Relaxed surfaces of PbHgGa6Ag8Mg16S32 (P-42m)

Miller indices refer to the conventional cell with roughly a = 11.5 Å, c = 10.9 Å. A slab's termination, or an adsorbate's site, needn't be the most stable one. Unless it was free, the lattice is the bulk crystal's, which may come from another functional.

A (110) slab (16 Ag, 12 Ga, 2 Hg, 32 Mg, 2 Pb and 64 S atoms), relaxed in r2SCAN with the first 64 atoms held:
128
Lattice="10.8835 0 0 0 16.3027 0 0 0 28.8517" pbc="T T F"
Ag 5.513 8.151 11.189
Ga 10.859 0 11.286
S 1.286 1.871 11.277
S 6.802 2.227 11.288
Ag 0 4.076 11.286
Ga 5.442 4.076 11.286
S 6.802 5.925 11.283
S 1.286 6.28 11.295
Ga 10.859 8.151 11.285
S 1.286 10.022 11.295
S 6.802 10.378 11.283
Ag 0 12.227 11.286
Ga 5.442 12.227 11.286
S 6.802 14.076 11.288
S 1.286 14.432 11.277
Ag 5.513 0 11.382
S 9.538 0 13.139
S 4.082 4.073 13.135
S 4.082 12.229 13.135
S 9.528 8.151 13.16
S 3.935 0 13.328
Mg 2.681 2.032 13.299
Mg 8.203 2.062 13.329
Mg 2.654 6.054 13.288
Mg 8.229 6.078 13.264
S 3.989 8.151 13.306
Mg 2.654 10.249 13.288
Mg 8.229 10.225 13.264
Mg 8.203 14.24 13.329
Mg 2.681 14.271 13.299
S 9.598 4.085 13.49
S 9.598 12.218 13.49
Ag 0 0 15.361
Hg 5.442 0 15.361
S 6.948 2.033 15.361
S 1.346 2.222 15.361
Ag 5.371 3.979 15.361
Ga 0.024 4.075 15.361
S 1.356 5.95 15.361
S 6.895 6.096 15.361
Ag 0 8.151 15.361
Pb 5.442 8.151 15.361
S 6.895 10.207 15.361
S 1.356 10.353 15.361
Ga 0.024 12.228 15.361
Ag 5.371 12.324 15.361
S 1.346 14.081 15.361
S 6.948 14.27 15.361
S 9.598 4.085 17.232
S 9.598 12.218 17.232
S 3.935 0 17.394
Mg 2.681 2.032 17.424
Mg 8.203 2.062 17.393
Mg 2.654 6.054 17.435
S 3.989 8.151 17.417
Mg 2.654 10.249 17.435
Mg 8.203 14.24 17.393
Mg 2.681 14.271 17.424
Mg 8.229 6.078 17.459
Mg 8.229 10.225 17.459
S 9.538 0 17.583
S 4.082 4.073 17.588
S 9.528 8.151 17.563
S 4.082 12.229 17.588
Pb 5.241 0 6.685
S 7.031 1.934 7.008
S 7.031 14.369 7.008
S 6.876 5.967 7.134
S 6.876 10.336 7.134
S 1.459 2.208 7.216
S 1.35 5.92 7.197
S 1.35 10.383 7.197
S 1.459 14.095 7.216
Hg 5.955 8.151 7.566
Ag 0.457 0 7.726
Ag 5.78 3.84 7.74
Ag 0.39 8.151 7.723
Ag 5.78 12.462 7.74
Ga 0.397 4.04 7.786
Ga 0.397 12.263 7.786
S 9.508 4.011 9.13
S 9.508 12.292 9.13
S 4.169 0 9.167
Mg 8.091 1.977 9.173
Mg 2.677 6.148 9.227
Mg 8.156 6.052 9.19
S 3.981 8.151 9.18
Mg 2.677 10.154 9.227
Mg 8.156 10.25 9.19
Mg 8.091 14.325 9.173
Mg 2.743 1.953 9.288
Mg 2.743 14.349 9.288
S 9.497 0 9.458
S 4.038 4.091 9.483
S 9.439 8.151 9.484
S 4.038 12.211 9.483
Ga 0.006 0 19.449
S 1.263 1.927 19.446
S 6.743 2.163 19.386
Ga 5.463 4.057 19.435
S 6.733 5.987 19.394
S 1.268 6.24 19.439
Ga 10.879 8.151 19.448
S 1.268 10.062 19.439
S 6.733 10.316 19.394
Ga 5.463 12.245 19.435
S 6.743 14.139 19.386
S 1.263 14.376 19.446
Ag 5.126 0 19.63
Ag 10.597 4.064 19.641
Ag 10.597 12.238 19.641
Ag 5.257 8.151 19.736
Mg 3.086 1.904 21.053
Mg 8.497 2.139 21.065
Mg 8.491 5.996 21.077
Mg 3.064 6.21 21.081
Mg 3.064 10.093 21.081
Mg 8.491 10.307 21.077
Mg 8.497 14.164 21.065
Mg 3.086 14.399 21.053
S 9.601 0 21.333
S 4.18 4.07 21.313
S 9.582 8.151 21.315
S 4.18 12.232 21.313
S 4.119 0 21.931
S 9.512 4.074 21.898
S 4.06 8.151 21.922
S 9.512 12.229 21.898

A (110) slab (16 Ag, 12 Ga, 2 Hg, 32 Mg, 2 Pb and 64 S atoms), relaxed in r2SCAN with the first 64 atoms held:
128
Lattice="10.8835 0 0 0 16.3027 0 0 0 28.9702" pbc="T T F"
Ag 0 0 11.382
Pb 5.442 0 11.382
S 6.895 2.055 11.382
S 1.356 2.202 11.382
Ga 0.024 4.076 11.382
Ag 5.371 4.172 11.382
S 1.346 5.929 11.382
S 6.948 6.118 11.382
Ag 0 8.151 11.382
Hg 5.442 8.151 11.382
S 6.948 10.184 11.382
S 1.346 10.373 11.382
Ag 5.371 12.13 11.382
Ga 0.024 12.226 11.382
S 1.356 14.101 11.382
S 6.895 14.247 11.382
S 9.598 4.067 13.253
S 9.598 12.236 13.253
S 3.989 0 13.438
Mg 2.681 6.119 13.445
Mg 8.203 6.089 13.414
S 3.935 8.151 13.415
Mg 2.681 10.183 13.445
Mg 8.203 10.214 13.414
Mg 2.654 2.097 13.456
Mg 8.229 2.074 13.48
Mg 2.654 14.205 13.456
Mg 8.229 14.229 13.48
S 9.528 0 13.584
S 4.082 4.078 13.609
S 9.538 8.151 13.604
S 4.082 12.225 13.609
S 1.286 1.871 15.449
Ag 5.513 8.151 15.361
S 1.286 14.432 15.449
Ga 10.859 0 15.459
S 6.802 2.227 15.46
Ag 0 4.076 15.458
Ga 5.442 4.076 15.458
S 6.802 5.925 15.456
S 1.286 6.28 15.467
Ga 10.859 8.151 15.457
S 1.286 10.022 15.467
S 6.802 10.378 15.456
Ag 0 12.227 15.458
Ga 5.442 12.227 15.458
S 6.802 14.076 15.46
Ag 5.513 0 15.555
S 9.538 0 17.312
S 4.082 4.073 17.307
S 9.528 8.151 17.332
S 4.082 12.229 17.307
Mg 8.229 6.078 17.436
Mg 8.229 10.225 17.436
S 3.935 0 17.501
Mg 2.681 2.032 17.471
Mg 8.203 2.062 17.502
Mg 2.654 6.054 17.46
S 3.989 8.151 17.478
Mg 2.654 10.249 17.46
Mg 8.203 14.24 17.502
Mg 2.681 14.271 17.471
S 9.598 4.085 17.663
S 9.598 12.218 17.663
S 1.345 6.282 7.143
S 1.345 10.021 7.143
S 1.354 1.857 7.191
S 1.354 14.446 7.191
S 6.814 2.239 7.291
S 6.842 5.951 7.303
S 6.842 10.352 7.303
S 6.814 14.064 7.291
Ag 5.876 0 7.728
Ag 0.387 4.09 7.698
Ga 0.382 8.151 7.748
Ag 0.387 12.213 7.698
Ga 0.374 0 7.79
Ga 5.823 4.114 7.875
Ag 5.788 8.151 7.856
Ga 5.823 12.188 7.875
S 9.506 0 9.184
S 4.015 4.087 9.188
Mg 2.616 6.125 9.236
S 9.542 8.151 9.168
Mg 2.616 10.178 9.236
S 4.015 12.216 9.188
Mg 2.607 2.102 9.257
Mg 8.219 2.077 9.252
Mg 8.202 6.1 9.323
Mg 8.202 10.203 9.323
Mg 2.607 14.201 9.257
Mg 8.219 14.225 9.252
S 3.904 0 9.371
S 3.844 8.151 9.406
S 9.564 4.062 9.548
S 9.564 12.24 9.548
S 6.878 2.068 19.516
S 1.312 2.165 19.486
Ga 0.056 4.058 19.533
S 1.279 6.01 19.477
S 6.851 6.026 19.506
Pb 5.481 8.151 19.535
S 1.279 10.292 19.477
S 6.851 10.276 19.506
Ga 0.056 12.245 19.533
S 1.312 14.137 19.486
S 6.878 14.235 19.516
Hg 5.349 0 19.694
Ag 10.646 0 19.68
Ag 5.149 3.953 19.716
Ag 10.606 8.151 19.694
Ag 5.149 12.349 19.716
Mg 8.597 1.932 21.158
Mg 2.932 5.949 21.226
Mg 8.65 6.15 21.172
Mg 8.65 10.153 21.172
Mg 2.932 10.353 21.226
Mg 8.597 14.371 21.158
Mg 2.977 2.093 21.273
Mg 2.977 14.209 21.273
S 9.773 4.059 21.483
S 9.773 12.244 21.483
S 3.993 8.151 21.585
S 3.945 0 21.801
S 9.634 0 21.971
S 4.053 4.071 21.961
S 9.533 8.151 21.968
S 4.053 12.232 21.961

A (101) slab (16 Ag, 12 Ga, 2 Hg, 32 Mg, 2 Pb and 64 S atoms), relaxed in r2SCAN with the first 64 atoms held:
128
Lattice="11.5277 0 0 0 15.8537 0 0 0 28.5127" pbc="T T F"
S 4.193 3.499 11.192
S 9.975 3.536 11.24
Mg 2.949 9.306 11.211
Mg 8.578 9.281 11.234
S 10.074 11.267 11.195
Ag 2.95 13.304 11.172
S 10.219 15.382 11.178
Mg 2.869 1.424 11.315
Mg 8.659 1.455 11.285
Ga 2.882 5.359 11.254
Ga 8.645 5.392 11.289
S 4.199 7.225 11.293
S 9.971 7.27 11.347
Ag 8.577 13.401 11.276
S 4.458 11.225 11.362
S 4.326 15.387 11.375
S 1.553 5.301 13.109
S 7.335 5.347 13.149
Ag 0 3.28 13.249
Ag 5.764 3.28 13.249
Mg 11.511 7.149 13.247
Mg 5.742 7.226 13.211
S 1.453 9.153 13.19
S 7.07 9.322 13.159
Pb 0 11.207 13.249
Ga 5.764 11.207 13.249
S 7.335 1.214 13.349
S 7.07 13.093 13.339
S 1.453 13.261 13.308
Mg 5.742 15.189 13.287
Mg 11.511 15.266 13.252
S 1.553 1.26 13.389
S 4.326 7.027 15.124
S 4.458 11.189 15.137
Ga 2.882 1.202 15.245
Ga 8.645 1.169 15.21
Mg 2.869 5.136 15.184
Mg 8.659 5.105 15.213
Ag 8.577 9.013 15.223
S 9.971 15.144 15.151
S 4.199 15.189 15.205
S 9.975 3.025 15.259
S 4.193 3.062 15.306
S 10.219 7.032 15.321
Ag 2.95 9.111 15.326
S 10.074 11.148 15.304
Mg 2.949 13.109 15.288
Mg 8.578 13.133 15.265
S 7.329 1.101 17.075
S 1.557 1.152 17.123
Mg 0.017 3.056 17.111
S 7.201 4.937 17.098
S 1.309 5.133 17.114
Mg 5.785 3.016 17.186
Ga 0 7.016 17.206
Hg 5.764 7.016 17.206
Mg 5.785 11.016 17.226
Ag 0 14.943 17.206
Ag 5.764 14.943 17.206
S 1.309 8.899 17.299
S 7.201 9.096 17.315
Mg 0.017 10.976 17.301
S 1.557 12.88 17.289
S 7.329 12.931 17.337
S 4.149 7.675 6.972
S 9.989 7.666 7.005
S 4.169 15.423 6.973
S 4.539 3.751 7.18
S 10.324 3.752 7.172
S 10.062 11.353 7.292
S 4.26 11.384 7.386
S 10.292 15.351 7.374
Ag 3.236 1.768 7.735
Mg 3.19 5.567 7.701
Mg 8.996 5.579 7.728
Ag 9.147 1.706 7.782
Ga 3.252 9.468 7.79
Ga 9.038 9.453 7.777
Mg 3.126 13.513 7.796
Mg 8.955 13.461 7.87
Hg 5.515 15.609 9.041
Ag 5.56 7.412 9.102
Mg 5.766 3.542 9.224
Mg 11.487 3.49 9.241
Ag 11.359 7.403 9.159
S 1.531 9.446 9.218
S 7.29 9.418 9.156
Mg 0.051 11.406 9.209
S 7.065 13.435 9.235
Mg 5.837 11.422 9.302
S 1.258 13.483 9.289
Ga 11.497 15.436 9.252
S 1.331 1.417 9.378
S 7.214 1.599 9.355
S 1.502 5.447 9.416
S 7.298 5.513 9.43
Mg 8.736 1.022 19.088
S 10.236 2.888 19.146
S 10.206 6.953 19.08
S 4.225 10.975 19.107
S 9.93 11.019 19.135
Mg 2.838 1.03 19.237
S 4.415 2.946 19.23
Ag 8.588 4.829 19.234
Ga 2.864 12.8 19.211
S 4.1 14.759 19.174
S 9.953 14.754 19.236
Ag 2.614 4.977 19.338
S 4.224 6.927 19.265
Mg 2.84 8.928 19.349
Mg 8.631 8.883 19.281
Ga 8.607 12.883 19.259
Mg 6.052 14.795 20.535
Ga 6.165 2.942 20.602
Ag 0.284 10.611 20.642
Mg 0.375 14.712 20.642
Ag 6.221 10.694 20.678
Mg 6.055 6.767 20.777
Mg 0.41 6.905 20.812
S 7.186 1.021 21.029
S 1.621 12.73 21.073
S 7.347 12.905 21.104
S 1.483 0.866 21.211
S 7.361 8.643 21.29
S 7.138 4.703 21.405
S 1.653 8.817 21.431
S 1.444 4.878 21.504
Pb 11.3 2.88 21.609

A (201) slab (24 Ag, 18 Ga, 3 Hg, 48 Mg, 3 Pb and 96 S atoms), relaxed in r2SCAN with the first 88 atoms held:
192
Lattice="11.5277 0 0 0 24.6311 0 0 0 29.7009" pbc="T T F"
S 7.329 11.481 11.533
S 10.219 17.715 11.547
S 1.553 23.802 11.522
S 7.335 23.858 11.545
S 4.458 5.398 11.55
S 1.557 11.545 11.562
S 10.074 5.413 11.721
S 4.326 17.783 11.732
Ag 2.95 15.745 12.21
Ag 8.577 3.365 12.331
Ag 0 9.618 12.304
Ag 5.764 9.618 12.304
Ag 8.577 15.87 12.276
Ag 0 21.933 12.304
Ag 5.764 21.933 12.304
Ag 2.95 3.491 12.397
S 4.326 1.453 12.875
S 10.074 13.823 12.886
S 1.557 7.691 13.045
S 10.219 1.521 13.06
S 7.329 7.755 13.074
S 4.458 13.838 13.057
S 7.335 20.009 13.062
S 1.553 20.065 13.085
Mg 2.949 11.971 13.531
Mg 11.511 18.271 13.549
Mg 2.869 24.313 13.539
Mg 5.785 5.906 13.584
Mg 8.578 11.956 13.56
Mg 5.742 18.209 13.607
Mg 8.659 24.293 13.577
Mg 0.017 5.892 13.668
S 1.453 16.391 14.246
S 1.309 3.925 14.333
S 7.201 4.116 14.285
S 4.199 10.027 14.277
S 9.971 10.087 14.314
S 7.07 16.242 14.33
S 9.975 22.337 14.289
S 4.193 22.387 14.322
Ga 2.882 8.248 14.84
Ga 8.645 20.564 14.839
Ga 0 2.111 14.85
Hg 5.764 2.111 14.85
Ga 8.645 8.29 14.862
Pb 0 14.427 14.85
Ga 5.764 14.427 14.85
Ga 2.882 20.606 14.861
S 7.201 0.107 15.416
S 1.309 0.298 15.368
S 4.193 6.467 15.379
S 9.975 6.517 15.412
S 7.07 12.612 15.371
S 4.199 18.826 15.424
S 9.971 18.766 15.387
S 1.453 12.463 15.455
Mg 0.017 22.962 16.033
Mg 8.659 4.561 16.124
Mg 5.742 10.644 16.094
Mg 8.578 16.898 16.14
Mg 5.785 22.948 16.117
Mg 2.869 4.541 16.162
Mg 11.511 10.583 16.152
Mg 2.949 16.883 16.17
S 10.219 2.702 16.641
S 1.553 8.789 16.616
S 7.335 8.845 16.639
S 4.458 15.016 16.644
S 7.329 21.099 16.627
S 1.557 21.163 16.656
S 4.326 2.77 16.826
S 10.074 15.031 16.815
Ag 2.95 0.732 17.304
Ag 8.577 0.857 17.37
Ag 0 6.92 17.397
Ag 5.764 6.92 17.397
Ag 8.577 12.983 17.424
Ag 0 19.236 17.397
Ag 5.764 19.236 17.397
Ag 2.95 13.109 17.491
S 4.326 11.071 17.969
S 10.074 23.441 17.98
S 1.557 17.309 18.139
S 7.335 4.996 18.156
S 1.553 5.052 18.179
S 10.219 11.139 18.153
S 7.329 17.373 18.168
S 4.458 23.456 18.151
S 4.392 16.304 7.376
S 10.039 4.252 7.719
S 1.849 10.336 7.849
S 10.456 16.51 7.849
S 1.676 22.79 7.809
S 7.646 22.801 7.791
S 4.51 4.445 7.883
S 7.342 10.463 7.872
Ag 2.83 17.929 8.004
Ag 0.086 11.838 8.09
Ag 8.736 18.084 8.145
Ag 5.867 24.296 8.051
Mg 3.179 14.805 8.771
Mg 8.856 2.559 8.9
Mg 3.222 2.832 8.911
Mg 6.08 8.738 8.858
Mg 0.342 8.813 8.945
Mg 8.892 14.978 8.865
Mg 0.287 21.295 8.895
Mg 6.124 21.344 8.913
S 1.502 6.735 9.085
S 10.056 0.501 9.184
S 4.074 0.589 9.233
S 7.159 6.637 9.212
S 4.274 12.745 9.21
S 9.855 12.822 9.271
S 1.241 19.06 9.333
S 7.001 19.177 9.257
Hg 5.395 17.107 9.535
Ga 5.731 4.921 9.65
Pb 11.401 4.906 9.614
Ga 8.505 10.908 9.646
Ga 2.761 23.338 9.629
Ga 2.946 11.014 9.743
Ga 8.7 23.429 9.734
Ga 11.525 17.158 9.752
S 7.003 3.033 10.314
S 4.182 9.169 10.326
S 9.946 9.195 10.315
S 1.315 15.325 10.275
S 7.078 15.259 10.318
S 9.915 21.529 10.317
S 4.176 21.585 10.284
S 1.331 2.966 10.397
Mg 5.762 1.054 11.033
Mg 2.928 7.18 11.049
Mg 8.588 7.238 11.046
Mg 0.036 13.334 10.972
Mg 5.81 13.311 11.009
Mg 8.63 19.565 11.039
Mg 11.526 0.985 11.051
Mg 2.932 19.631 11.113
Mg 0.049 3.171 18.585
Mg 2.927 9.239 18.577
Mg 5.857 15.477 18.615
Mg 5.722 3.239 18.731
Mg 8.631 9.262 18.679
Mg 8.574 21.645 18.651
Mg 2.932 21.655 18.666
Mg 0.007 15.589 18.799
S 6.973 1.199 19.352
S 1.372 1.259 19.353
S 4.175 7.312 19.428
S 9.913 7.277 19.387
S 1.295 13.54 19.404
S 7.118 13.599 19.431
S 4.18 19.642 19.396
S 9.938 19.707 19.363
Ga 11.496 11.732 19.945
Ga 2.913 5.455 20.006
Ga 8.558 5.452 20.03
Ga 2.787 17.887 20.013
Ga 8.671 17.887 19.992
Ga 5.695 23.975 20.041
Pb 11.442 23.917 20.096
Hg 5.458 11.692 20.169
S 4.114 15.982 20.311
S 9.895 3.567 20.354
S 1.251 9.839 20.362
S 6.993 9.596 20.47
S 7.164 22.282 20.495
S 4.272 3.789 20.632
S 10.043 16.185 20.6
S 1.476 22.032 20.62
Mg 0.295 7.637 20.74
Mg 3.331 1.583 20.762
Mg 8.995 14.06 20.778
Mg 0.313 19.923 20.82
Mg 6.071 20.209 20.793
Mg 8.728 1.501 20.904
Mg 6.112 7.397 20.868
Mg 3.072 13.939 21.012
Ag 8.694 10.807 21.522
Ag 5.819 17.037 21.534
Ag 0.066 4.619 21.593
Ag 2.867 10.907 21.706
S 10.413 12.384 21.821
S 1.616 18.254 21.81
S 7.537 18.592 21.842
S 4.458 24.459 21.784
S 7.484 5.826 21.892
S 1.789 6.189 21.885
S 10.092 24.559 22.023
S 4.434 12.525 22.335
